Relaxed structures: Pm-3m BaNbO3(110) on R-3m CaGa2As2(11-20)

5 cells of BaNbO3(110) on 2 of CaGa2As2(11-20), with [1-11] along [1-100]; the film is strained by −0.5% and −2.7% in the plane and +1.5% along its normal. The learned potential PET-MAD placed the film on the substrate, for up to three pairs of terminations. DFT then relaxed up to 6 Å on each side of the interface, with the rest of the substrate held and the rest of the film rigid, and the same atoms of each slab alone.

The interface (48 As, 20 Ba, 24 Ca, 48 Ga, 20 Nb and 60 O atoms), relaxed in r2SCAN+rVV10:
220
Lattice="6.8868 0 0 -2.2956 16.5934 0 0 0 48" pbc="T T F"
As 5.643 1.868 6.54
As 3.53 6.44 6.531
As 1.052 10.164 6.54
As -1.062 14.737 6.531
Ca 3.441 0.003 6.755
Ca 5.736 8.3 6.755
Ga 0.772 2.981 7.012
Ga 1.522 5.299 6.998
Ga 3.068 11.278 7.012
Ga 3.818 13.595 6.998
Ca 6.884 0 8.537
Ca 2.292 8.296 8.537
As 2.307 1.905 8.64
Ga 4.654 2.933 8.568
Ga 4.529 5.369 8.561
As -0.005 6.387 8.626
As 4.602 10.202 8.64
Ga 0.063 11.23 8.568
Ga -0.062 13.666 8.561
As 2.291 14.684 8.626
As 5.722 1.905 10.635
Ga 1.107 2.927 10.647
Ga 1.184 5.376 10.642
As 3.461 6.39 10.632
Ca 5.738 8.291 10.644
As 1.13 10.201 10.635
Ga 3.403 11.223 10.647
Ga 3.479 13.672 10.642
As -1.13 14.687 10.632
Ca 1.147 16.588 10.644
Ca 0 0 12.61
As 2.296 1.917 12.61
Ga 4.591 2.937 12.61
Ga 4.591 5.36 12.61
As 0 6.379 12.61
Ca 2.296 8.297 12.61
As 4.591 10.214 12.61
Ga 0 11.233 12.61
Ga 0 13.657 12.61
As 2.296 14.676 12.61
Ca 3.443 0 14.598
As 5.739 1.917 14.598
Ga 1.148 2.937 14.598
Ga 1.148 5.36 14.598
As 3.443 6.379 14.598
Ca -1.148 8.297 14.598
As 1.148 10.214 14.598
Ga 3.443 11.233 14.598
Ga 3.443 13.657 14.598
As -1.148 14.676 14.598
Ca 0 0 16.586
As 2.296 1.917 16.586
Ga 4.591 2.937 16.586
Ga 4.591 5.36 16.586
As 0 6.379 16.586
Ca 2.296 8.297 16.586
As 4.591 10.214 16.586
Ga 0 11.233 16.586
Ga 0 13.657 16.586
As 2.296 14.676 16.586
Ca 3.443 0 18.574
As 5.739 1.917 18.574
Ga 1.148 2.937 18.574
Ga 1.148 5.36 18.574
As 3.443 6.379 18.574
Ca -1.148 8.297 18.574
As 1.148 10.214 18.574
Ga 3.443 11.233 18.574
Ga 3.443 13.657 18.574
As -1.148 14.676 18.574
Ca 0 0 20.562
As 2.296 1.917 20.562
Ga 4.591 2.937 20.562
Ga 4.591 5.36 20.562
As 0 6.379 20.562
Ca 2.296 8.297 20.562
As 4.591 10.214 20.562
Ga 0 11.233 20.562
Ga 0 13.657 20.562
As 2.296 14.676 20.562
Ca 3.443 0 22.55
As 5.739 1.917 22.55
Ga 1.148 2.937 22.55
Ga 1.148 5.36 22.55
As 3.443 6.379 22.55
Ca -1.148 8.297 22.55
As 1.148 10.214 22.55
Ga 3.443 11.233 22.55
Ga 3.443 13.657 22.55
As -1.148 14.676 22.55
Ga 0.06 13.616 24.444
Ca 6.859 0.009 24.541
As 2.249 1.895 24.549
Ga 4.629 5.318 24.49
As 0.017 6.387 24.521
Ca 2.308 8.36 24.543
As 4.596 10.21 24.468
Ga 4.548 2.885 24.571
Ga -0.01 11.191 24.564
As 2.302 14.707 24.589
As 3.453 6.341 26.42
As -1.099 14.592 26.438
Ga 1.049 2.946 26.511
Ga 3.468 11.183 26.465
As 5.64 1.938 26.637
Ga 1.135 5.339 26.56
Ca -1.031 8.192 26.573
As 1.137 10.29 26.586
Ga 3.448 13.588 26.599
Ca 3.41 0.02 26.763
Ga 0.253 13.26 28.024
As 4.588 10.065 28.225
Ga 4.209 3.082 28.447
Ga 4.689 5.536 28.437
Ca 2.484 8.26 28.352
Ca -2.162 16.367 28.382
As 1.979 2.134 28.579
As 0.132 6.256 28.713
As 2.302 14.509 28.724
Ga -0.148 10.925 28.84
O 4.102 6.913 29.864
O -0.695 15.742 30.025
O 4.579 2.338 30.256
O 4.475 12.463 30.32
O 2.069 8.985 30.358
Ba -0.176 3.362 31.11
Ba 4.287 10.001 31.316
Nb 3.239 13.244 31.343
Ba -0.258 13.304 31.331
Ba 1.983 16.559 31.284
Nb 5.327 6.695 31.361
Nb 0.875 9.941 31.393
Nb 3.272 3.213 31.493
O 4.304 4.864 31.493
Ba 1.955 6.613 31.471
O -0.405 8.347 31.452
O 1.949 11.655 31.466
Nb -1.374 16.549 31.531
O 2.005 1.601 31.616
O 4.158 14.971 31.621
O 1.962 4.133 32.825
O -0.343 5.817 32.787
O 4.22 7.445 32.822
O -0.36 10.843 32.837
O 6.507 0.882 32.888
O 1.875 14.131 32.854
O 4.199 2.495 33.001
O 1.895 9.154 33.019
O 4.193 12.483 32.995
O -0.437 15.744 33.046
Nb 0.823 4.952 34.305
Ba 4.277 4.975 34.338
O 1.958 6.607 34.34
Ba -0.338 8.282 34.332
Nb -1.491 11.596 34.35
Ba 1.958 11.609 34.322
Nb 5.42 1.639 34.358
Ba 1.954 1.661 34.394
O -0.337 3.312 34.35
Nb 3.107 8.289 34.358
O 4.277 9.945 34.37
O -0.327 13.253 34.393
Nb 0.825 14.902 34.363
Ba 4.232 14.902 34.363
O 1.956 16.574 34.361
O 6.561 0.811 35.813
O 4.267 2.468 35.815
O 1.97 4.13 35.813
O -0.324 5.787 35.815
O 4.265 7.449 35.813
O 1.972 9.105 35.815
O -0.326 10.767 35.813
O 4.267 12.424 35.815
O 1.97 14.086 35.813
O -0.324 15.742 35.815
O 1.969 1.642 37.281
Ba -0.346 3.309 37.304
Nb 3.119 3.301 37.294
O 4.265 4.961 37.281
Ba 1.95 6.628 37.304
Nb 5.414 6.62 37.294
O -0.326 8.279 37.281
Nb 0.823 9.938 37.294
Ba 4.245 9.946 37.304
O 1.969 11.598 37.281
Ba -0.346 13.265 37.304
Nb 3.119 13.257 37.294
O 4.265 14.917 37.281
Nb -1.473 16.576 37.294
Ba 1.95 16.584 37.304
O 6.498 0.849 38.647
O 1.907 4.168 38.647
O 4.202 7.486 38.647
O -0.389 10.805 38.647
O 1.907 14.124 38.647
O 4.225 2.505 38.779
O -0.366 5.824 38.779
O 1.929 9.142 38.779
O 4.225 12.461 38.779
O -0.366 15.78 38.779
Nb 5.571 1.55 40.234
O -0.335 3.307 40.195
Nb 0.98 4.869 40.234
O 1.961 6.626 40.195
Nb 3.275 8.187 40.234
O 4.257 9.945 40.195
Nb -1.316 11.506 40.234
O -0.335 13.263 40.195
Nb 0.98 14.825 40.234
O 1.961 16.582 40.195
Ba 2.053 1.626 40.376
Ba 4.348 4.945 40.376
Ba -0.243 8.263 40.376
Ba 2.053 11.582 40.376
Ba 4.348 14.901 40.376
O 6.663 0.761 41.466
O 2.072 4.08 41.466
O 4.368 7.398 41.466
O -0.223 10.717 41.466
O 2.072 14.036 41.466

The strained slab of Pm-3m BaNbO3(110) alone (20 Ba, 20 Nb and 60 O atoms), relaxed in r2SCAN+rVV10:
100
Lattice="6.8868 0 0 -2.2956 16.5934 0 0 0 25.6" pbc="T T F"
O 4.359 2.426 7.174
O -0.232 5.745 7.174
O 2.064 9.063 7.174
O 4.359 12.382 7.174
O -0.232 15.7 7.174
Ba -0.25 3.302 8.246
Ba 2.045 6.621 8.246
Ba 4.341 9.94 8.246
Ba -0.251 13.258 8.246
Ba 2.045 16.577 8.246
O 1.91 1.687 8.417
Nb 3.279 3.243 8.392
O 4.206 5.005 8.417
Nb 5.574 6.561 8.392
O -0.386 8.324 8.417
Nb 0.983 9.88 8.392
O 1.91 11.643 8.417
Nb 3.279 13.199 8.392
O 4.206 14.961 8.417
Nb -1.313 16.517 8.392
O 6.494 0.875 9.835
O 1.903 4.194 9.835
O 4.199 7.513 9.835
O -0.393 10.832 9.835
O 1.903 14.15 9.835
O 4.15 2.527 9.996
O -0.441 5.845 9.996
O 1.854 9.164 9.996
O 4.15 12.483 9.996
O -0.441 15.801 9.996
Nb 5.403 1.644 11.317
Ba 1.94 1.659 11.334
O -0.344 3.31 11.32
Nb 0.812 4.962 11.317
Ba 4.236 4.978 11.334
O 1.952 6.628 11.32
Ba -0.355 8.297 11.334
Nb 3.107 8.281 11.317
O 4.247 9.947 11.32
Nb -1.484 11.6 11.317
Ba 1.94 11.616 11.334
O -0.344 13.266 11.32
Nb 0.812 14.918 11.317
Ba 4.236 14.934 11.334
O 1.952 16.584 11.32
O 6.552 0.815 12.794
O 4.258 2.471 12.796
O 1.961 4.133 12.794
O -0.333 5.79 12.796
O 4.256 7.452 12.794
O 1.962 9.109 12.796
O -0.335 10.771 12.794
O 4.258 12.427 12.796
O 1.961 14.089 12.794
O -0.333 15.746 12.796
O 1.96 1.645 14.261
Ba -0.355 3.312 14.285
Nb 3.11 3.304 14.275
O 4.256 4.964 14.261
Ba 1.941 6.631 14.285
Nb 5.405 6.623 14.275
O -0.336 8.283 14.261
Nb 0.814 9.942 14.275
Ba 4.236 9.95 14.285
O 1.96 11.601 14.261
Ba -0.355 13.268 14.285
Nb 3.11 13.261 14.275
O 4.256 14.92 14.261
Nb -1.482 16.579 14.275
Ba 1.941 16.587 14.285
O 6.489 0.853 15.627
O 1.898 4.171 15.627
O 4.193 7.49 15.627
O -0.398 10.808 15.627
O 1.898 14.127 15.627
O 4.216 2.508 15.759
O -0.375 5.827 15.759
O 1.92 9.146 15.759
O 4.216 12.464 15.759
O -0.375 15.783 15.759
Nb 5.562 1.554 17.215
O -0.344 3.311 17.175
Nb 0.971 4.872 17.215
O 1.952 6.63 17.175
Nb 3.266 8.191 17.215
O 4.247 9.948 17.175
Nb -1.325 11.51 17.215
O -0.344 13.267 17.175
Nb 0.971 14.828 17.215
O 1.952 16.585 17.175
Ba 2.043 1.629 17.356
Ba 4.339 4.948 17.356
Ba -0.252 8.267 17.356
Ba 2.043 11.585 17.356
Ba 4.339 14.904 17.356
O 6.654 0.764 18.447
O 2.063 4.083 18.447
O 4.359 7.402 18.447
O -0.232 10.72 18.447
O 2.063 14.039 18.447
